Relaxed structures from a DFT study of Ti on Si's site at the Frank partial of interstitial type in Si (Fd-3m)

They can include metastable forms and reference structures, such as a clean host or a free molecule. Learned potentials proposed many of the starting structures, and made any amorphous part.

The defect in the dipole's cell (Si623Ti, charge +2, net moment 0.3 μB), relaxed in r2SCAN with forces of up to 0.21 eV/Å left:
624
Lattice="20.0514 -20.3168 -0.0005 20.2121 20.3168 -0.0013 0 0 15.3992" pbc="T T T"
Si 25.353 -12.394 0.021
Si 18.646 -9.757 0.02
Si 14.115 -9.163 0.007
Si 20.895 -9.006 0.037
Si 14.136 -6.771 0.043
Si 27.817 2.93 0.035
Si 25.552 6.804 0.027
Si 18.797 9.014 0.033
Si 21.044 9.768 0.012
Si 14.334 12.386 0.021
Si 25.366 -10.05 0.052
Si 27.653 -9.532 0.09
Si 27.65 -7.151 0.099
Si 20.923 -6.655 0.071
Si 29.93 -6.633 0.085
Si 23.203 -5.966 0.086
Si 16.371 -5.898 0.065
Si 29.948 -4.263 0.12
Si 23.252 -3.588 0.12
Si 16.387 -3.519 0.112
Si 25.54 -2.874 0.139
Si 11.802 -2.816 0.119
Si 18.666 -2.738 0.117
Si 21.034 2.751 0.11
Si 23.309 3.537 0.097
Si 16.452 3.598 0.128
Si 23.323 5.917 0.052
Si 16.494 5.973 0.091
Si 9.772 6.555 0.125
Si 18.773 6.663 0.068
Si 12.042 7.128 0.11
Si 12.036 9.509 0.09
Si 14.323 10.042 0.053
Si 18.714 -0.366 0.177
Si 25.439 -0.446 0.189
Si 20.99 0.378 0.17
Si 14.165 2.888 0.159
Si 9.756 4.156 0.175
Si 14.178 0.469 0.271
Si 27.59 0.498 0.337
Si 11.915 -0.299 0.424
Si 8.297 -1.342 1.476
Si 6.009 -1.135 1.605
Si 31.301 1.33 1.616
Si 33.688 -1.142 1.728
Si 5.952 1.128 1.67
Si 33.598 1.117 1.689
Si 22.079 18.348 1.744
Si 19.741 -19.147 1.769
Si 6.381 -4.766 1.843
Si 8.501 -3.638 1.841
Si 35.816 -1.954 1.781
Si 3.842 1.962 1.751
Si 37.805 1.98 1.754
Si 33.287 4.777 1.848
Si 22.126 16.007 1.839
Si 19.929 19.158 1.766
Si 24.111 -16.054 1.878
Si 17.554 -15.994 1.851
Si 19.75 -15.199 1.867
Si 13.069 -13.208 1.877
Si 26.436 -13.248 1.946
Si 19.749 -12.867 1.904
Si 15.256 -12.233 1.896
Si 21.985 -12.138 1.923
Si 15.271 -9.873 1.929
Si 10.807 -9.569 1.895
Si 17.5 -9.016 1.948
Si 10.857 -7.19 1.89
Si 33.329 -4.751 1.912
Si 35.622 -4.26 1.877
Ti 29.287 -0.585 1.887
Si 31.148 3.66 1.851
Si 6.359 4.742 1.904
Si 28.831 7.226 1.89
Si 22.192 9.031 1.939
Si 28.883 9.604 1.892
Si 24.417 9.894 1.92
Si 17.704 12.145 1.919
Si 24.426 12.25 1.886
Si 19.938 12.879 1.897
Si 13.252 13.238 1.949
Si 26.61 13.225 1.867
Si 19.932 15.21 1.859
Si 28.735 -10.445 2.021
Si 22.009 -9.802 1.959
Si 24.287 -9.176 1.978
Si 30.999 -7.516 2.026
Si 24.317 -6.811 2.005
Si 17.522 -6.654 1.985
Si 26.599 -6.189 2.021
Si 12.979 -6.031 1.971
Si 19.785 -5.878 2
Si 26.682 -3.776 2.039
Si 12.97 -3.596 2.034
Si 19.823 -3.514 2.037
Si 29.008 -3.212 2.039
Si 22.113 -2.782 2.049
Si 15.232 -2.738 2.044
Si 24.47 2.755 2.025
Si 19.884 3.527 2.034
Si 26.719 3.64 2.013
Si 19.915 5.89 1.996
Si 26.708 6.071 1.958
Si 13.107 6.197 2.039
Si 22.175 6.67 1.976
Si 15.388 6.817 2.013
Si 8.693 7.491 2.036
Si 15.409 9.18 1.981
Si 17.685 9.81 1.956
Si 10.958 10.424 2.02
Si 22.138 -0.406 2.102
Si 17.576 0.419 2.111
Si 24.411 0.356 2.144
Si 17.596 2.795 2.056
Si 10.789 3.151 2.134
Si 13.071 3.792 2.075
Si 15.307 -0.344 2.168
Si 10.876 0.714 2.423
Si 8.823 -0.072 3.339
Si 5.029 -1.925 3.552
Si 7.151 1.595 3.589
Si 34.645 1.94 3.592
Si 20.753 -18.338 3.697
Si 32.487 -1.587 3.654
Si 2.872 -1.156 3.658
Si 36.834 -1.145 3.691
Si 30.831 0.171 3.654
Si 2.841 1.159 3.678
Si 36.801 1.17 3.67
Si 18.922 18.349 3.697
Si 20.824 -15.996 3.786
Si 23.043 -15.257 3.806
Si 16.457 -15.226 3.779
Si 16.427 -12.903 3.817
Si 23.073 -12.942 3.845
Si 18.64 -12.094 3.832
Si 11.955 -10.224 3.821
Si 9.708 -6.539 3.805
Si 5.178 -4.215 3.758
Si 9.728 -4.149 3.79
Si 32.247 -3.89 3.835
Si 7.437 3.883 3.826
Si 29.958 4.196 3.805
Si 34.497 4.233 3.765
Si 29.984 6.582 3.808
Si 32.122 7.729 3.806
Si 25.576 9.19 3.848
Si 27.736 10.256 3.818
Si 21.048 12.109 3.825
Si 27.783 12.621 3.797
Si 16.615 12.946 3.841
Si 23.26 12.922 3.807
Si 23.221 15.243 3.77
Si 16.641 15.26 3.803
Si 18.857 16.006 3.78
Si 25.355 -12.389 3.871
Si 25.37 -10.044 3.902
Si 18.65 -9.752 3.869
Si 27.657 -9.519 3.939
Si 14.117 -9.161 3.857
Si 20.9 -9.001 3.886
Si 27.654 -7.134 3.947
Si 14.137 -6.769 3.893
Si 20.934 -6.648 3.919
Si 23.216 -5.957 3.932
Si 16.373 -5.897 3.914
Si 27.92 2.852 3.931
Si 23.319 3.533 3.946
Si 23.327 5.914 3.903
Si 16.495 5.973 3.941
Si 18.773 6.664 3.918
Si 25.556 6.8 3.883
Si 18.797 9.014 3.883
Si 12.035 9.51 3.944
Si 21.044 9.768 3.862
Si 14.322 10.041 3.905
Si 14.334 12.385 3.873
Si 29.926 -6.581 3.97
Si 29.938 -4.191 3.991
Si 23.284 -3.578 3.959
Si 16.389 -3.518 3.961
Si 25.584 -2.867 3.967
Si 11.801 -2.816 3.969
Si 18.669 -2.737 3.965
Si 18.721 -0.366 4.027
Si 25.688 -0.444 4.022
Si 28.06 0.336 4.033
Si 21 0.378 4.019
Si 21.042 2.75 3.96
Si 14.165 2.889 4.009
Si 16.453 3.598 3.978
Si 9.754 4.157 4.025
Si 9.771 6.556 3.976
Si 12.04 7.129 3.961
Si 14.177 0.469 4.12
Si 11.914 -0.299 4.274
Si 8.294 -1.342 5.326
Si 6.006 -1.135 5.455
Si 5.949 1.128 5.521
Si 33.768 1.147 5.539
Si 31.514 1.446 5.496
Si 19.739 -19.144 5.621
Si 35.842 -1.961 5.616
Si 33.734 -1.118 5.558
Si 3.838 1.961 5.604
Si 37.803 1.983 5.609
Si 22.079 18.351 5.595
Si 19.93 19.16 5.617
Si 24.11 -16.054 5.728
Si 17.552 -15.992 5.7
Si 19.749 -15.198 5.715
Si 13.088 -13.185 5.731
Si 15.27 -12.218 5.747
Si 10.808 -9.57 5.745
Si 10.857 -7.191 5.74
Si 6.381 -4.766 5.692
Si 35.629 -4.262 5.728
Si 8.5 -3.638 5.691
Si 31.196 3.727 5.717
Si 33.321 4.811 5.708
Si 28.833 7.224 5.743
Si 28.884 9.602 5.743
Si 24.427 12.25 5.736
Si 19.937 12.88 5.746
Si 26.61 13.225 5.717
Si 19.932 15.211 5.708
Si 22.125 16.01 5.688
Si 26.436 -13.247 5.795
Si 19.75 -12.867 5.754
Si 21.985 -12.137 5.772
Si 15.278 -9.863 5.78
Si 22.01 -9.801 5.808
Si 24.287 -9.175 5.828
Si 17.506 -9.009 5.797
Si 17.527 -6.648 5.834
Si 12.98 -6.032 5.821
Si 19.791 -5.874 5.847
Si 33.332 -4.743 5.758
Si 6.358 4.743 5.754
Si 19.916 5.889 5.845
Si 26.718 6.055 5.806
Si 22.176 6.668 5.824
Si 22.192 9.03 5.789
Si 15.408 9.18 5.831
Si 17.684 9.811 5.805
Si 24.418 9.893 5.77
Si 17.704 12.146 5.769
Si 13.253 13.246 5.796
Si 28.736 -10.44 5.869
Si 31 -7.509 5.88
Si 24.314 -6.81 5.856
Si 26.596 -6.192 5.875
Si 26.644 -3.781 5.899
Si 12.971 -3.596 5.883
Si 19.833 -3.51 5.881
Si 28.923 -3.137 5.945
Si 22.128 -2.781 5.886
Si 15.232 -2.739 5.892
Si 22.189 -0.406 5.923
Si 24.487 0.346 5.934
Si 24.489 2.747 5.866
Si 17.598 2.794 5.904
Si 19.887 3.526 5.88
Si 26.74 3.617 5.852
Si 13.069 3.792 5.925
Si 13.106 6.198 5.889
Si 15.387 6.817 5.863
Si 8.692 7.495 5.885
Si 10.958 10.43 5.872
Si 15.309 -0.345 6.016
Si 17.578 0.418 5.957
Si 10.787 3.151 5.983
Si 28.848 -0.679 6.197
Si 10.873 0.714 6.272
Si 8.821 -0.072 7.189
Si 30.861 0.076 7.25
Si 5.027 -1.924 7.404
Si 7.148 1.595 7.439
Si 32.537 -1.586 7.478
Si 2.87 -1.155 7.511
Si 36.835 -1.146 7.542
Si 2.835 1.159 7.531
Si 36.835 1.168 7.546
Si 34.694 1.95 7.483
Si 18.923 18.348 7.549
Si 20.746 -18.338 7.554
Si 20.822 -15.996 7.637
Si 16.468 -15.22 7.634
Si 5.177 -4.214 7.608
Si 9.727 -4.149 7.639
Si 34.513 4.241 7.627
Si 27.783 12.62 7.647
Si 23.22 15.246 7.618
Si 18.86 16.005 7.631
Si 23.041 -15.257 7.656
Si 16.432 -12.899 7.67
Si 23.073 -12.942 7.695
Si 25.355 -12.388 7.72
Si 18.644 -12.092 7.683
Si 11.955 -10.225 7.673
Si 18.65 -9.751 7.719
Si 14.117 -9.161 7.707
Si 20.899 -9.003 7.736
Si 14.138 -6.769 7.742
Si 9.708 -6.54 7.655
Si 32.253 -3.879 7.677
Si 7.436 3.883 7.675
Si 29.956 4.189 7.659
Si 23.33 5.909 7.749
Si 29.981 6.576 7.663
Si 25.56 6.792 7.728
Si 32.121 7.728 7.657
Si 18.797 9.015 7.731
Si 25.577 9.186 7.696
Si 21.043 9.77 7.709
Si 27.737 10.255 7.668
Si 21.048 12.11 7.674
Si 14.334 12.388 7.72
Si 16.615 12.947 7.692
Si 23.258 12.926 7.654
Si 16.644 15.261 7.656
Si 25.371 -10.043 7.751
Si 27.658 -9.518 7.79
Si 27.654 -7.133 7.799
Si 20.927 -6.652 7.769
Si 29.922 -6.557 7.811
Si 23.207 -5.964 7.784
Si 16.374 -5.896 7.762
Si 29.936 -4.155 7.845
Si 23.256 -3.588 7.815
Si 16.391 -3.517 7.808
Si 25.544 -2.881 7.833
Si 11.801 -2.817 7.818
Si 18.673 -2.737 7.81
Si 21.023 0.375 7.846
Si 21.046 2.748 7.804
Si 27.897 2.835 7.794
Si 23.324 3.527 7.785
Si 16.451 3.597 7.825
Si 16.494 5.972 7.788
Si 9.771 6.557 7.825
Si 18.772 6.664 7.765
Si 12.04 7.13 7.811
Si 12.035 9.512 7.793
Si 14.322 10.044 7.753
Si 25.543 -0.458 7.93
Si 18.735 -0.366 7.865
Si 14.164 2.887 7.856
Si 9.754 4.157 7.874
Si 14.175 0.468 7.966
Si 11.913 -0.301 8.121
Si 27.801 0.311 8.074
Si 8.294 -1.341 9.175
Si 31.375 1.352 9.239
Si 6.006 -1.135 9.306
Si 33.733 -1.115 9.403
Si 5.947 1.128 9.372
Si 33.662 1.147 9.356
Si 22.077 18.35 9.448
Si 19.745 -19.146 9.487
Si 6.38 -4.765 9.542
Si 8.501 -3.637 9.54
Si 35.84 -1.955 9.47
Si 3.835 1.961 9.456
Si 37.811 1.981 9.486
Si 22.127 16.009 9.539
Si 19.926 19.159 9.472
Si 24.109 -16.054 9.578
Si 17.556 -15.993 9.555
Si 19.751 -15.199 9.568
Si 13.079 -13.201 9.579
Si 26.436 -13.247 9.644
Si 19.75 -12.867 9.605
Si 15.262 -12.227 9.597
Si 21.985 -12.139 9.623
Si 15.273 -9.87 9.63
Si 10.807 -9.571 9.596
Si 17.501 -9.014 9.647
Si 10.857 -7.192 9.59
Si 33.328 -4.742 9.602
Si 35.625 -4.257 9.577
Si 31.185 3.658 9.554
Si 6.357 4.743 9.603
Si 33.303 4.789 9.557
Si 28.833 7.222 9.595
Si 22.19 9.031 9.635
Si 28.884 9.601 9.595
Si 24.413 9.9 9.611
Si 17.706 12.145 9.618
Si 24.424 12.255 9.581
Si 19.938 12.879 9.596
Si 13.253 13.247 9.643
Si 26.609 13.227 9.565
Si 19.935 15.211 9.559
Si 28.736 -10.441 9.718
Si 22.008 -9.803 9.658
Si 24.284 -9.179 9.678
Si 30.997 -7.496 9.722
Si 24.307 -6.815 9.707
Si 17.521 -6.653 9.684
Si 26.589 -6.2 9.727
Si 12.98 -6.032 9.67
Si 19.784 -5.879 9.697
Si 12.971 -3.596 9.732
Si 19.819 -3.515 9.733
Si 22.108 -2.786 9.743
Si 15.233 -2.739 9.74
Si 17.595 2.793 9.749
Si 24.468 2.753 9.724
Si 19.882 3.526 9.723
Si 26.725 3.614 9.707
Si 19.913 5.889 9.69
Si 26.714 6.056 9.658
Si 13.107 6.194 9.735
Si 22.173 6.669 9.667
Si 15.388 6.816 9.711
Si 8.693 7.494 9.734
Si 15.41 9.179 9.678
Si 17.685 9.809 9.654
Si 10.955 10.437 9.717
Si 26.625 -3.792 9.754
Si 28.905 -3.153 9.809
Si 22.136 -0.409 9.793
Si 17.577 0.418 9.795
Si 24.404 0.356 9.828
Si 10.788 3.15 9.832
Si 13.071 3.789 9.773
Si 15.308 -0.345 9.86
Si 28.816 -0.713 10.099
Si 10.877 0.713 10.121
Si 8.825 -0.073 11.038
Si 30.837 0.064 11.097
Si 5.027 -1.925 11.254
Si 32.521 -1.595 11.316
Si 7.153 1.595 11.287
Si 34.606 1.931 11.318
Si 20.751 -18.339 11.414
Si 2.87 -1.157 11.363
Si 36.824 -1.146 11.397
Si 2.839 1.158 11.387
Si 36.771 1.169 11.391
Si 18.914 18.35 11.404
Si 20.824 -15.997 11.489
Si 23.043 -15.257 11.507
Si 16.457 -15.23 11.484
Si 16.424 -12.907 11.519
Si 23.072 -12.943 11.545
Si 18.637 -12.098 11.533
Si 11.954 -10.229 11.522
Si 9.708 -6.538 11.504
Si 5.178 -4.215 11.459
Si 9.728 -4.148 11.488
Si 32.248 -3.888 11.525
Si 7.436 3.883 11.524
Si 29.958 4.168 11.496
Si 34.498 4.227 11.476
Si 29.986 6.562 11.509
Si 32.119 7.723 11.505
Si 25.569 9.202 11.537
Si 27.735 10.26 11.516
Si 21.049 12.109 11.524
Si 27.783 12.623 11.496
Si 16.616 12.946 11.54
Si 23.259 12.922 11.506
Si 23.221 15.244 11.47
Si 16.644 15.261 11.5
Si 18.859 16.006 11.48
Si 25.355 -12.39 11.57
Si 25.369 -10.045 11.602
Si 18.645 -9.757 11.569
Si 27.657 -9.523 11.64
Si 14.115 -9.164 11.557
Si 20.894 -9.007 11.586
Si 27.651 -7.138 11.649
Si 14.136 -6.772 11.592
Si 20.921 -6.656 11.62
Si 23.201 -5.97 11.635
Si 16.37 -5.899 11.613
Si 23.298 3.54 11.634
Si 23.318 5.921 11.596
Si 16.495 5.972 11.638
Si 18.773 6.663 11.615
Si 25.543 6.817 11.562
Si 18.797 9.014 11.581
Si 12.037 9.504 11.632
Si 21.044 9.768 11.559
Si 14.323 10.039 11.6
Si 14.337 12.384 11.565
Si 29.919 -6.565 11.661
Si 29.929 -4.161 11.706
Si 23.243 -3.594 11.668
Si 16.385 -3.52 11.659
Si 25.53 -2.888 11.688
Si 11.803 -2.816 11.668
Si 18.663 -2.74 11.663
Si 18.702 -0.368 11.716
Si 20.971 0.379 11.699
Si 21.026 2.751 11.652
Si 27.883 2.841 11.65
Si 14.166 2.887 11.707
Si 16.453 3.597 11.675
Si 9.755 4.156 11.723
Si 9.771 6.554 11.673
Si 12.042 7.124 11.655
Si 25.512 -0.465 11.79
Si 14.181 0.468 11.816
Si 11.917 -0.3 11.971
Si 27.773 0.31 11.953
Si 8.297 -1.342 13.025
Si 31.309 1.323 13.121
Si 6.01 -1.135 13.154
Si 5.957 1.128 13.222
Si 33.611 1.136 13.228
Si 19.72 -19.146 13.331
Si 35.82 -1.956 13.323
Si 33.703 -1.125 13.255
Si 3.847 1.961 13.304
Si 37.776 1.977 13.325
Si 22.074 18.35 13.298
Si 19.922 19.158 13.323
Si 24.111 -16.054 13.428
Si 17.55 -15.997 13.404
Si 19.747 -15.202 13.417
Si 13.073 -13.209 13.429
Si 15.257 -12.233 13.447
Si 10.806 -9.569 13.443
Si 10.857 -7.19 13.439
Si 6.381 -4.765 13.392
Si 33.337 -4.756 13.443
Si 35.628 -4.262 13.423
Si 8.502 -3.637 13.39
Si 31.169 3.644 13.409
Si 33.294 4.778 13.407
Si 28.831 7.226 13.434
Si 28.884 9.603 13.44
Si 24.426 12.251 13.434
Si 19.938 12.879 13.446
Si 26.609 13.226 13.416
Si 19.932 15.21 13.409
Si 22.125 16.008 13.39
Si 26.436 -13.249 13.494
Si 19.746 -12.87 13.454
Si 21.982 -12.141 13.472
Si 15.27 -9.874 13.479
Si 22.005 -9.806 13.508
Si 24.282 -9.182 13.528
Si 17.499 -9.018 13.497
Si 17.519 -6.656 13.534
Si 12.979 -6.032 13.521
Si 19.781 -5.881 13.549
Si 26.678 3.68 13.515
Si 6.359 4.741 13.453
Si 19.913 5.89 13.544
Si 26.695 6.096 13.485
Si 22.172 6.67 13.523
Si 22.191 9.032 13.488
Si 15.409 9.18 13.529
Si 17.685 9.81 13.504
Si 24.416 9.895 13.466
Si 17.704 12.145 13.468
Si 13.256 13.234 13.488
Si 28.735 -10.447 13.567
Si 31.005 -7.533 13.553
Si 24.303 -6.818 13.558
Si 26.586 -6.209 13.578
Si 26.614 -3.799 13.606
Si 12.97 -3.596 13.583
Si 19.814 -3.518 13.585
Si 22.101 -2.787 13.596
Si 15.232 -2.739 13.593
Si 22.092 -0.41 13.629
Si 17.595 2.794 13.604
Si 24.442 2.764 13.562
Si 19.881 3.527 13.58
Si 13.072 3.791 13.623
Si 13.107 6.197 13.586
Si 15.389 6.817 13.561
Si 8.693 7.489 13.584
Si 10.96 10.412 13.557
Si 28.897 -3.177 13.676
Si 15.306 -0.344 13.716
Si 17.574 0.419 13.657
Si 24.338 0.363 13.652
Si 10.789 3.15 13.682
Si 28.739 -0.726 14.01
Si 10.879 0.714 13.971
Si 8.827 -0.073 14.888
Si 30.812 -0.013 15.004
Si 5.031 -1.925 15.102
Si 7.157 1.595 15.139
Si 20.753 -18.339 15.247
Si 32.526 -1.642 15.191
Si 2.874 -1.157 15.208
Si 36.811 -1.149 15.249
Si 2.841 1.158 15.227
Si 36.758 1.166 15.244
Si 34.586 1.924 15.177
Si 20.823 -15.997 15.337
Si 16.455 -15.232 15.333
Si 5.178 -4.215 15.308
Si 9.728 -4.148 15.339
Si 29.934 4.183 15.337
Si 34.496 4.223 15.323
Si 27.783 12.62 15.345
Si 23.221 15.243 15.319
Si 18.856 16.006 15.331
Si 18.906 18.349 15.253
Si 23.042 -15.258 15.356
Si 16.422 -12.909 15.368
Si 23.07 -12.944 15.394
Si 18.636 -12.098 15.383
Si 11.953 -10.226 15.371
Si 9.707 -6.539 15.354
Si 32.252 -3.933 15.369
Si 7.438 3.884 15.375
Si 29.977 6.574 15.356
Si 32.115 7.726 15.353
Si 25.573 9.193 15.395
Si 27.736 10.256 15.365
Si 21.048 12.109 15.374
Si 16.614 12.946 15.392
Si 23.26 12.922 15.356
Si 16.64 15.262 15.354
